Relaxed crystal structures

Ag16Sn7TcTe8S16 (Fmm2), relaxed in r2SCAN+rVV10:
{"group": "Fmm2", "cell": {"a": 17.129, "b": 24.521, "c": 12.062}, "sites": [["Ag", "8c", 0, 0.155, 0], ["Ag", "8c", 0, 0.158, 0.5], ["Ag", "16e", 0.124, 0.092, 0.2427], ["Ag", "16e", 0.1253, 0.0894, 0.7515], ["Ag", "16e", 0.248, 0.1568, 0.4978], ["Sn", "4a", 0, 0, 0.5392], ["Sn", "8d", 0.2456, 0, 0.0341], ["Sn", "16e", 0.1249, 0.2495, 0.7891], ["Tc", "4a", 0, 0, 0.044], ["Te", "8b", 0.25, 0.25, 0.1393], ["Te", "8c", 0, 0.2488, 0.1386], ["Te", "8d", 0.1108, 0, 0.8999], ["Te", "8d", 0.1251, 0, 0.3897], ["S", "8c", 0, 0.0775, 0.1366], ["S", "8c", 0, 0.0831, 0.6428], ["S", "16e", 0.1238, 0.166, 0.3884], ["S", "16e", 0.1253, 0.1663, 0.8925], ["S", "16e", 0.249, 0.0823, 0.6423]]}

Ag16Sn7WTe8S16 (Fmm2), relaxed in r2SCAN+rVV10:
{"group": "Fmm2", "cell": {"a": 17.262, "b": 24.507, "c": 12.03}, "sites": [["Ag", "8c", 0, 0.155, 0], ["Ag", "8c", 0, 0.1582, 0.4951], ["Ag", "16e", 0.1257, 0.091, 0.2472], ["Ag", "16e", 0.1267, 0.0916, 0.7504], ["Ag", "16e", 0.247, 0.1567, 0.4979], ["Sn", "4a", 0, 0, 0.4552], ["Sn", "8d", 0.2452, 0, 0.9647], ["Sn", "16e", 0.1249, 0.2493, 0.2064], ["W", "4a", 0, 0, 0.9505], ["Te", "8b", 0.25, 0.25, 0.3553], ["Te", "8c", 0, 0.2484, 0.8562], ["Te", "8d", 0.109, 0, 0.0981], ["Te", "8d", 0.1233, 0, 0.6049], ["S", "8c", 0, 0.0782, 0.8569], ["S", "8c", 0, 0.0833, 0.3515], ["S", "16e", 0.1233, 0.1664, 0.606], ["S", "16e", 0.1262, 0.1662, 0.1019], ["S", "16e", 0.2491, 0.0821, 0.3535]]}

Ag16Sn7ReTe8S16 (Fmm2), relaxed in r2SCAN+rVV10:
{"group": "Fmm2", "cell": {"a": 17.172, "b": 24.501, "c": 12.057}, "sites": [["Ag", "8c", 0, 0.1548, 0], ["Ag", "8c", 0, 0.1584, 0.4992], ["Ag", "16e", 0.1252, 0.0901, 0.2492], ["Ag", "16e", 0.1249, 0.0918, 0.7563], ["Ag", "16e", 0.2479, 0.1568, 0.5018], ["Sn", "4a", 0, 0, 0.4601], ["Sn", "8d", 0.2456, 0, 0.966], ["Sn", "16e", 0.125, 0.2496, 0.21], ["Re", "4a", 0, 0, 0.9572], ["Te", "8b", 0.25, 0.25, 0.3596], ["Te", "8c", 0, 0.2484, 0.8603], ["Te", "8d", 0.1105, 0, 0.1009], ["Te", "8d", 0.1246, 0, 0.6095], ["S", "8c", 0, 0.0769, 0.8621], ["S", "8c", 0, 0.0832, 0.3565], ["S", "16e", 0.1237, 0.166, 0.6105], ["S", "16e", 0.1254, 0.1662, 0.1065], ["S", "16e", 0.2489, 0.0823, 0.3572]]}

Ag16Sn7WTe8S16 (Fmm2), relaxed in r2SCANh:
{"group": "Fmm2", "cell": {"a": 17.238, "b": 24.688, "c": 12.203}, "sites": [["Ag", "8c", 0, 0.1558, 0], ["Ag", "8c", 0, 0.1583, 0.4959], ["Ag", "16e", 0.1256, 0.0907, 0.2484], ["Ag", "16e", 0.1279, 0.0915, 0.749], ["Ag", "16e", 0.2479, 0.1572, 0.4984], ["Sn", "4a", 0, 0, 0.4576], ["Sn", "8d", 0.245, 0, 0.9649], ["Sn", "16e", 0.1249, 0.2493, 0.2078], ["W", "4a", 0, 0, 0.952], ["Te", "8b", 0.25, 0.25, 0.3544], ["Te", "8c", 0, 0.2487, 0.8552], ["Te", "8d", 0.1098, 0, 0.0973], ["Te", "8d", 0.124, 0, 0.6042], ["S", "8c", 0, 0.0774, 0.8602], ["S", "8c", 0, 0.0823, 0.3555], ["S", "16e", 0.1236, 0.1676, 0.6086], ["S", "16e", 0.1258, 0.1669, 0.106], ["S", "16e", 0.2492, 0.0815, 0.3572]]}

Ag16RhSn7Te8S16 (P1), relaxed in r2SCAN+rVV10:
{"group": "P1", "cell": {"a": 13.576, "b": 10.415, "c": 10.353, "alpha": 70.33, "beta": 75.09, "gamma": 104.17}, "sites": [["Ag", "1a", 0.1845, 0.2172, 0.5328], ["Ag", "1a", 0.304, 0.1648, 0.8651], ["Ag", "1a", 0.6991, 0.3368, 0.6249], ["Ag", "1a", 0.822, 0.3475, 0.9598], ["Ag", "1a", 0.2029, 0.4071, 0.809], ["Ag", "1a", 0.3257, 0.4128, 0.0939], ["Ag", "1a", 0.7086, 0.5788, 0.9224], ["Ag", "1a", 0.822, 0.5172, 0.2622], ["Ag", "1a", 0.1926, 0.7263, 0.0151], ["Ag", "1a", 0.3249, 0.664, 0.3631], ["Ag", "1a", 0.7181, 0.8518, 0.125], ["Ag", "1a", 0.8339, 0.8334, 0.4625], ["Ag", "1a", 0.1831, 0.9421, 0.2985], ["Ag", "1a", 0.3296, 0.9053, 0.5932], ["Ag", "1a", 0.7067, 0.0707, 0.4314], ["Ag", "1a", 0.8285, 0.0052, 0.7911], ["Rh", "1a", 0.977, 0.0164, 0.9718], ["Sn", "1a", 0.5085, 0.1626, 0.0953], ["Sn", "1a", 0.0082, 0.2824, 0.2101], ["Sn", "1a", 0.5035, 0.4098, 0.3471], ["Sn", "1a", 0.0092, 0.5345, 0.4697], ["Sn", "1a", 0.5098, 0.6572, 0.5993], ["Sn", "1a", 0.0148, 0.787, 0.7268], ["Sn", "1a", 0.5089, 0.9122, 0.847], ["Te", "1a", -0.0072, 0.2525, 0.4959], ["Te", "1a", 0.5, 0.376, 0.6279], ["Te", "1a", 0.0276, 0.5185, 0.7378], ["Te", "1a", 0.518, 0.6398, 0.8715], ["Te", "1a", -0.0015, 0.7669, 1.0068], ["Te", "1a", 0.5124, 0.8859, 0.1243], ["Te", "1a", 0.0139, 0.0163, 0.2037], ["Te", "1a", 0.5197, 0.1411, 0.3672], ["S", "1a", 0.3484, 0.9502, 0.8157], ["S", "1a", 0.1419, 0.1714, 0.7997], ["S", "1a", 0.8447, 0.1037, 0.9695], ["S", "1a", 0.6629, 0.3498, 0.8855], ["S", "1a", 0.3355, 0.1742, 0.09], ["S", "1a", 0.1731, 0.4764, 0.0245], ["S", "1a", 0.8375, 0.3076, 0.206], ["S", "1a", 0.6774, 0.5916, 0.1667], ["S", "1a", 0.3379, 0.4362, 0.3263], ["S", "1a", 0.1759, 0.7124, 0.2735], ["S", "1a", 0.8462, 0.5818, 0.4633], ["S", "1a", 0.6683, 0.841, 0.3958], ["S", "1a", 0.3336, 0.6612, 0.6015], ["S", "1a", 0.1764, 0.9738, 0.5279], ["S", "1a", 0.8473, 0.8145, 0.7043], ["S", "1a", 0.6885, 0.0831, 0.6734]]}

Ag16Sn7TaTe8S16 (P1), relaxed in r2SCAN+rVV10:
{"group": "P1", "cell": {"a": 13.606, "b": 10.437, "c": 10.442, "alpha": 69.73, "beta": 76.13, "gamma": 105.09}, "sites": [["Ag", "1a", 0.1845, 0.2172, 0.5328], ["Ag", "1a", 0.2924, 0.0616, 0.899], ["Ag", "1a", 0.6823, 0.2991, 0.6391], ["Ag", "1a", 0.8171, 0.2979, 0.9865], ["Ag", "1a", 0.1894, 0.3907, 0.8499], ["Ag", "1a", 0.3182, 0.3691, 0.0649], ["Ag", "1a", 0.7025, 0.5222, 0.9479], ["Ag", "1a", 0.8098, 0.462, 0.2874], ["Ag", "1a", 0.187, 0.7177, 0.0499], ["Ag", "1a", 0.3034, 0.5658, 0.3978], ["Ag", "1a", 0.6894, 0.8076, 0.1413], ["Ag", "1a", 0.8175, 0.7844, 0.4871], ["Ag", "1a", 0.1942, 0.905, 0.3432], ["Ag", "1a", 0.3235, 0.8652, 0.5676], ["Ag", "1a", 0.7019, 0.0164, 0.4586], ["Ag", "1a", 0.8149, -0.0435, 0.8038], ["Ta", "1a", 0.9994, 0.0053, 0.9907], ["Sn", "1a", 0.503, 0.1149, 0.1009], ["Sn", "1a", 0.0042, 0.2481, 0.2433], ["Sn", "1a", 0.5012, 0.362, 0.3534], ["Sn", "1a", -0.0014, 0.5026, 0.4945], ["Sn", "1a", 0.5028, 0.6093, 0.6048], ["Sn", "1a", 0.008, 0.7558, 0.7471], ["Sn", "1a", 0.5006, 0.8607, 0.8567], ["Te", "1a", -0.018, 0.2192, 0.5285], ["Te", "1a", 0.4824, 0.3233, 0.639], ["Te", "1a", 0.0182, 0.4866, 0.7599], ["Te", "1a", 0.5194, 0.5949, 0.8712], ["Te", "1a", -0.0133, 0.732, 1.0309], ["Te", "1a", 0.4874, 0.8295, 0.1387], ["Te", "1a", 0.0156, -0.02, 0.2488], ["Te", "1a", 0.5207, 0.0965, 0.3682], ["S", "1a", 0.3418, 0.8859, 0.8088], ["S", "1a", 0.1594, 0.1687, 0.8022], ["S", "1a", 0.8465, 0.0531, 0.9806], ["S", "1a", 0.6622, 0.3009, 0.8987], ["S", "1a", 0.3288, 0.1242, 0.0975], ["S", "1a", 0.1636, 0.4557, 0.0589], ["S", "1a", 0.8314, 0.2578, 0.2301], ["S", "1a", 0.6745, 0.5504, 0.1797], ["S", "1a", 0.3443, 0.3913, 0.3028], ["S", "1a", 0.1714, 0.6774, 0.3075], ["S", "1a", 0.8367, 0.5431, 0.4762], ["S", "1a", 0.661, 0.7995, 0.4033], ["S", "1a", 0.3273, 0.6158, 0.6063], ["S", "1a", 0.17, 0.9561, 0.5592], ["S", "1a", 0.8368, 0.7645, 0.725], ["S", "1a", 0.6776, 0.0441, 0.6894]]}

Ag16AuSn7Te8S16 (Cm), relaxed in r2SCAN+rVV10:
{"group": "Cm", "cell": {"a": 11.919, "b": 17.059, "c": 13.775, "beta": 115.53}, "sites": [["Ag", "2a", 0, 0, 0], ["Ag", "2a", 0.1361, 0, 0.3718], ["Ag", "2a", 0.4738, 0, 0.9945], ["Ag", "2a", 0.6467, 0, 0.3598], ["Ag", "4b", 0.1345, 0.1226, 0.8661], ["Ag", "4b", 0.1617, 0.2483, 0.3881], ["Ag", "4b", 0.163, 0.383, 0.8822], ["Ag", "4b", 0.4502, 0.2473, 0.0043], ["Ag", "4b", 0.4632, 0.3734, 0.5232], ["Ag", "4b", 0.4739, 0.1212, 0.5059], ["Au", "2a", 0.7244, 0, 0.6892], ["Sn", "2a", 0.2666, 0, 0.6893], ["Sn", "4b", 0.2724, 0.1259, 0.1956], ["Sn", "4b", 0.2715, 0.3746, 0.1926], ["Sn", "4b", 0.2727, 0.2508, 0.6947], ["Te", "2a", 0.4129, 0, 0.1779], ["Te", "2a", 0.9162, 0, 0.1809], ["Te", "4b", 0.3989, 0.3854, 0.6941], ["Te", "4b", 0.4228, 0.1241, 0.694], ["Te", "4b", 0.4279, 0.25, 0.2], ["S", "2a", 0.0778, 0, 0.5269], ["S", "2a", 0.249, 0, 0.8565], ["S", "2a", 0.5861, 0, 0.5098], ["S", "2a", 0.7766, 0, 0.8722], ["S", "4b", 0.0832, 0.2485, 0.5305], ["S", "4b", 0.0859, 0.3719, 0.0262], ["S", "4b", 0.0874, 0.1326, 0.0301], ["S", "4b", 0.2375, 0.2488, 0.8541], ["S", "4b", 0.2528, 0.1221, 0.3616], ["S", "4b", 0.2528, 0.3742, 0.3587]]}

Ag16Sn7RuTe8S16 (P1), relaxed in r2SCAN+rVV10:
{"group": "P1", "cell": {"a": 13.601, "b": 10.386, "c": 10.382, "alpha": 69.99, "beta": 75.4, "gamma": 104.5}, "sites": [["Ag", "1a", 0.1845, 0.2172, 0.5328], ["Ag", "1a", 0.2807, 0.1582, 0.8725], ["Ag", "1a", 0.668, 0.4263, 0.6268], ["Ag", "1a", 0.7955, 0.2607, 0.9682], ["Ag", "1a", 0.1728, 0.5093, 0.715], ["Ag", "1a", 0.3096, 0.4974, 0.0576], ["Ag", "1a", 0.6937, 0.6114, 0.9159], ["Ag", "1a", 0.8128, 0.5807, 0.1388], ["Ag", "1a", 0.1818, 0.7252, 0.022], ["Ag", "1a", 0.2897, 0.6608, 0.3698], ["Ag", "1a", 0.6771, 0.9303, 0.1189], ["Ag", "1a", 0.8024, 0.7857, 0.4555], ["Ag", "1a", 0.1687, 1.01, 0.2158], ["Ag", "1a", 0.3104, 0.9984, 0.5546], ["Ag", "1a", 0.694, 0.1175, 0.4163], ["Ag", "1a", 0.8105, 0.0736, 0.6537], ["Ru", "1a", 0.9941, 0.0692, 0.9211], ["Sn", "1a", 0.4885, 0.2089, 0.0694], ["Sn", "1a", -0.0065, 0.3128, 0.1716], ["Sn", "1a", 0.4932, 0.4618, 0.3183], ["Sn", "1a", -0.0134, 0.5647, 0.4284], ["Sn", "1a", 0.4897, 0.7101, 0.5697], ["Sn", "1a", -0.0058, 0.8183, 0.6829], ["Sn", "1a", 0.4942, 0.9616, 0.8176], ["Te", "1a", 0.0081, 0.2994, 0.4409], ["Te", "1a", 0.4674, 0.4223, 0.6077], ["Te", "1a", -0.028, 0.5312, 0.7127], ["Te", "1a", 0.5111, 0.6935, 0.836], ["Te", "1a", 0.0071, 0.8212, 0.9486], ["Te", "1a", 0.4738, 0.9238, 0.105], ["Te", "1a", -0.0245, 0.0322, 0.1836], ["Te", "1a", 0.5114, 0.195, 0.3343], ["S", "1a", 0.3218, 0.9663, 0.8014], ["S", "1a", 0.1495, 0.2483, 0.7619], ["S", "1a", 0.8435, 0.0806, 0.888], ["S", "1a", 0.6635, 0.3804, 0.883], ["S", "1a", 0.3273, 0.2514, 0.0485], ["S", "1a", 0.1537, 0.5061, -0.0271], ["S", "1a", 0.8225, 0.336, 0.1657], ["S", "1a", 0.6543, 0.6647, 0.1345], ["S", "1a", 0.3185, 0.4601, 0.3067], ["S", "1a", 0.1596, 0.7533, 0.2545], ["S", "1a", 0.8255, 0.5864, 0.3865], ["S", "1a", 0.6616, 0.8876, 0.3799], ["S", "1a", 0.328, 0.7515, 0.5495], ["S", "1a", 0.1525, 1.0022, 0.4739], ["S", "1a", 0.8232, 0.8326, 0.668], ["S", "1a", 0.6577, 0.1634, 0.6386]]}

Ag2SnTeS2 (Pna21), no spin, relaxed in r2SCAN+rVV10:
{"group": "Pna2_1", "cell": {"a": 8.536, "b": 12.309, "c": 5.979}, "sites": [["Ag", "4a", 0.1441, 0.0499, 0], ["Ag", "4a", 0.1669, 0.4298, 0.1271], ["Sn", "4a", 0.1072, 0.7467, 0.1476], ["Te", "4a", 0.1427, 0.2299, 0.346], ["S", "4a", 0.086, 0.5865, 0.3708], ["S", "4a", 0.1197, 0.919, 0.336]]}
